Relaxed structures from a DFT study of CH2CH2I adsorbed on W(110)

They can include metastable forms and reference structures, such as a clean host or a free molecule. Learned potentials proposed many of the starting structures, and made any amorphous part.

A slab (C2H4IW64), relaxed in rev-vdW-DF2 with the first 32 atoms held:
71
Lattice="10.9878 0 0 -3.6626 10.3594 0 0 0 25" pbc="T T F"
W 0 0 6
W 2.747 0 6
W 5.494 0 6
W 8.241 0 6
W -0.916 2.59 6
W 1.831 2.59 6
W 4.578 2.59 6
W 7.325 2.59 6
W -1.831 5.18 6
W 0.916 5.18 6
W 3.663 5.18 6
W 6.41 5.18 6
W -2.747 7.769 6
W 0 7.769 6
W 2.747 7.769 6
W 5.494 7.769 6
W 0.916 1.295 8.243
W 3.663 1.295 8.243
W 6.41 1.295 8.243
W 9.156 1.295 8.243
W 0 3.885 8.243
W 2.747 3.885 8.243
W 5.494 3.885 8.243
W 8.241 3.885 8.243
W -0.916 6.475 8.243
W 1.831 6.475 8.243
W 4.578 6.475 8.243
W 7.325 6.475 8.243
W -1.831 9.064 8.243
W 0.916 9.064 8.243
W 3.663 9.064 8.243
W 6.41 9.064 8.243
W 2.745 0 10.489
W 5.493 0.004 10.482
W 8.248 -0.001 10.494
W -0.91 2.597 10.481
W 1.833 2.598 10.484
W 4.581 2.587 10.495
W 7.334 2.584 10.495
W -1.832 5.182 10.486
W 0.915 5.183 10.488
W 3.662 5.18 10.494
W 6.411 5.175 10.49
W -0.007 7.771 10.49
W 2.745 7.77 10.485
W 5.489 7.754 10.478
W 8.235 7.768 10.489
W 7.323 10.356 10.499
W 0.014 3.889 12.646
W 3.642 9.05 12.64
W 0.934 1.308 12.665
W 3.683 1.292 12.673
W 6.394 1.279 12.661
W 9.145 1.321 12.698
W 2.746 3.899 12.654
W 5.498 3.885 12.663
W 8.249 3.884 12.655
W -0.913 6.494 12.659
W 1.833 6.478 12.662
W 4.581 6.463 12.652
W 7.332 6.47 12.657
W 6.418 9.017 12.674
W -1.796 9.081 12.689
W 0.941 9.06 12.654
C 1.796 0.344 14.58
H -1.598 9.592 14.694
H 2.768 0.828 14.879
I 9.675 0.006 15.11
C 0.843 0.646 15.709
H 0.72 1.714 15.919
H 0.994 0.058 16.626

A slab (C2H4IW64), relaxed in rev-vdW-DF2 with the first 32 atoms held:
71
Lattice="10.9878 0 0 -3.6626 10.3594 0 0 0 25" pbc="T T F"
W 0 0 6
W 2.747 0 6
W 5.494 0 6
W 8.241 0 6
W -0.916 2.59 6
W 1.831 2.59 6
W 4.578 2.59 6
W 7.325 2.59 6
W -1.831 5.18 6
W 0.916 5.18 6
W 3.663 5.18 6
W 6.41 5.18 6
W -2.747 7.769 6
W 0 7.769 6
W 2.747 7.769 6
W 5.494 7.769 6
W 0.916 1.295 8.243
W 3.663 1.295 8.243
W 6.41 1.295 8.243
W 9.156 1.295 8.243
W 0 3.885 8.243
W 2.747 3.885 8.243
W 5.494 3.885 8.243
W 8.241 3.885 8.243
W -0.916 6.475 8.243
W 1.831 6.475 8.243
W 4.578 6.475 8.243
W 7.325 6.475 8.243
W -1.831 9.064 8.243
W 0.916 9.064 8.243
W 3.663 9.064 8.243
W 6.41 9.064 8.243
W -0.001 0.003 10.488
W 2.746 0 10.494
W 8.24 0.002 10.486
W 1.829 2.591 10.486
W 4.574 2.575 10.478
W 7.319 2.587 10.488
W 10.066 2.591 10.49
W 0.915 5.184 10.483
W 3.67 5.179 10.495
W 6.407 5.176 10.498
W 9.155 5.179 10.488
W -2.744 7.776 10.485
W 0.003 7.766 10.495
W 2.755 7.764 10.495
W 5.498 7.777 10.48
W 1.833 10.354 10.49
W 2.729 3.871 12.642
W 6.423 9.07 12.645
W 0.918 1.298 12.662
W 3.666 1.283 12.652
W 6.417 1.291 12.656
W 9.16 1.314 12.659
W 5.504 3.84 12.676
W 0.028 3.877 12.653
W 8.277 3.898 12.685
W -0.9 6.468 12.679
W 1.813 6.458 12.661
W 4.567 6.502 12.698
W 7.343 6.489 12.659
W -1.832 9.079 12.655
W 0.919 9.063 12.663
W 3.67 9.064 12.655
C 8.248 5.537 14.559
H 8.501 4.423 14.683
H -1.758 6.01 14.854
I 5.136 5.207 15.11
C 7.304 5.857 15.69
H 7.183 6.929 15.888
H 7.456 5.278 16.611

A slab (C2H4IW64), relaxed in rev-vdW-DF2 with the first 32 atoms held:
71
Lattice="10.9878 0 0 -3.6626 10.3594 0 0 0 25" pbc="T T F"
W 0 0 6
W 2.747 0 6
W 5.494 0 6
W 8.241 0 6
W -0.916 2.59 6
W 1.831 2.59 6
W 4.578 2.59 6
W 7.325 2.59 6
W -1.831 5.18 6
W 0.916 5.18 6
W 3.663 5.18 6
W 6.41 5.18 6
W -2.747 7.769 6
W 0 7.769 6
W 2.747 7.769 6
W 5.494 7.769 6
W 0.916 1.295 8.243
W 3.663 1.295 8.243
W 6.41 1.295 8.243
W 9.156 1.295 8.243
W 0 3.885 8.243
W 2.747 3.885 8.243
W 5.494 3.885 8.243
W 8.241 3.885 8.243
W -0.916 6.475 8.243
W 1.831 6.475 8.243
W 4.578 6.475 8.243
W 7.325 6.475 8.243
W -1.831 9.064 8.243
W 0.916 9.064 8.243
W 3.663 9.064 8.243
W 6.41 9.064 8.243
W 2.748 0.013 10.473
W 8.243 -0.001 10.502
W 10.982 0.002 10.499
W 1.834 2.593 10.479
W 4.586 2.589 10.495
W 7.33 2.587 10.489
W 10.067 2.597 10.495
W -1.831 5.203 10.477
W 0.915 5.182 10.493
W 3.668 5.177 10.49
W 6.405 5.171 10.481
W -2.747 7.772 10.496
W -0.006 7.772 10.503
W 2.752 7.763 10.484
W 5.499 7.766 10.493
W 1.825 10.335 10.467
W 3.642 1.297 12.643
W 0.028 3.886 12.64
W 0.929 9.06 12.637
W 0.918 1.306 12.657
W 6.379 1.263 12.651
W 9.212 1.299 12.734
W 8.235 3.843 12.698
W 2.778 3.877 12.657
W 5.507 3.888 12.686
W -0.866 6.428 12.678
W 1.843 6.483 12.66
W 4.59 6.471 12.658
W 7.297 6.469 12.671
W -1.833 9.096 12.681
W 3.668 9.066 12.663
W 6.371 9.102 12.671
C 6.835 2.774 14.4
H 6.422 1.701 14.615
C 8.341 2.727 14.569
H 8.689 1.664 14.791
I -2.242 7.411 14.97
H 6.279 3.397 15.125
H 8.794 3.345 15.359

A slab (C2H4IW64), relaxed in rev-vdW-DF2 with the first 32 atoms held:
71
Lattice="10.9878 0 0 -3.6626 10.3594 0 0 0 25" pbc="T T F"
W 0 0 6
W 2.747 0 6
W 5.494 0 6
W 8.241 0 6
W -0.916 2.59 6
W 1.831 2.59 6
W 4.578 2.59 6
W 7.325 2.59 6
W -1.831 5.18 6
W 0.916 5.18 6
W 3.663 5.18 6
W 6.41 5.18 6
W -2.747 7.769 6
W 0 7.769 6
W 2.747 7.769 6
W 5.494 7.769 6
W 0.916 1.295 8.243
W 3.663 1.295 8.243
W 6.41 1.295 8.243
W 9.156 1.295 8.243
W 0 3.885 8.243
W 2.747 3.885 8.243
W 5.494 3.885 8.243
W 8.241 3.885 8.243
W -0.916 6.475 8.243
W 1.831 6.475 8.243
W 4.578 6.475 8.243
W 7.325 6.475 8.243
W -1.831 9.064 8.243
W 0.916 9.064 8.243
W 3.663 9.064 8.243
W 6.41 9.064 8.243
W 2.736 0.003 10.486
W 8.241 0.001 10.503
W -0.911 2.594 10.482
W 1.827 2.594 10.491
W 4.584 2.584 10.48
W 7.327 2.591 10.482
W -1.82 5.176 10.496
W 0.911 5.19 10.491
W 3.668 5.18 10.486
W 6.412 5.183 10.481
W -0.008 7.774 10.485
W 2.73 7.761 10.474
W 5.487 7.775 10.503
W 8.237 7.772 10.491
W 1.834 10.356 10.492
W 7.32 10.353 10.494
W 2.789 3.914 12.622
W 1.822 6.487 12.648
W 4.581 6.466 12.649
W 0.954 1.325 12.683
W 3.666 1.304 12.658
W 6.362 1.324 12.664
W 9.109 1.315 12.654
W -0.019 3.884 12.719
W 5.511 3.887 12.66
W 8.229 3.881 12.655
W -0.929 6.485 12.662
W 7.315 6.471 12.662
W 3.617 9.045 12.678
W 6.463 9.026 12.692
W -1.823 9.075 12.665
W 0.911 9.074 12.655
H 0.748 3.71 14.547
H 1.322 1.883 14.618
C 0.4 2.59 14.668
I 5.045 9.92 14.971
C -0.322 2.423 15.821
H -0.921 3.236 16.234
H -0.289 1.483 16.373

A slab (C2H4IW64), relaxed in rev-vdW-DF2 with the first 32 atoms held:
71
Lattice="10.9878 0 0 -3.6626 10.3594 0 0 0 25" pbc="T T F"
W 0 0 6
W 2.747 0 6
W 5.494 0 6
W 8.241 0 6
W -0.916 2.59 6
W 1.831 2.59 6
W 4.578 2.59 6
W 7.325 2.59 6
W -1.831 5.18 6
W 0.916 5.18 6
W 3.663 5.18 6
W 6.41 5.18 6
W -2.747 7.769 6
W 0 7.769 6
W 2.747 7.769 6
W 5.494 7.769 6
W 0.916 1.295 8.243
W 3.663 1.295 8.243
W 6.41 1.295 8.243
W 9.156 1.295 8.243
W 0 3.885 8.243
W 2.747 3.885 8.243
W 5.494 3.885 8.243
W 8.241 3.885 8.243
W -0.916 6.475 8.243
W 1.831 6.475 8.243
W 4.578 6.475 8.243
W 7.325 6.475 8.243
W -1.831 9.064 8.243
W 0.916 9.064 8.243
W 3.663 9.064 8.243
W 6.41 9.064 8.243
W 1.835 2.589 10.491
W 4.584 2.587 10.497
W 7.33 2.601 10.477
W 10.07 2.59 10.487
W 0.919 5.177 10.492
W 3.663 5.179 10.484
W 6.412 5.172 10.48
W 9.152 5.181 10.494
W -0.014 7.768 10.478
W 2.739 7.776 10.493
W 5.492 7.762 10.479
W 8.227 7.777 10.493
W -3.651 10.358 10.472
W -0.901 10.356 10.483
W 1.836 10.356 10.497
W 4.582 10.355 10.503
W 0.912 1.301 12.635
W 9.169 1.319 12.643
W -0.868 6.443 12.642
W 4.562 6.466 12.634
W 3.621 1.31 12.656
W 6.402 1.329 12.675
W 0.006 3.885 12.669
W 2.757 3.885 12.665
W 5.502 3.887 12.654
W 8.249 3.901 12.659
W 1.836 6.452 12.653
W 7.338 6.484 12.683
W -1.837 9.048 12.683
W 0.874 9.049 12.686
W 3.694 9.017 12.682
W 6.38 9.096 12.742
C 7.622 8.229 14.423
H 7.596 7.135 14.74
H -2.341 8.608 14.745
C 6.489 9.029 14.956
I 2.352 9.993 14.979
H 5.71 8.462 15.473
H 6.763 9.956 15.468
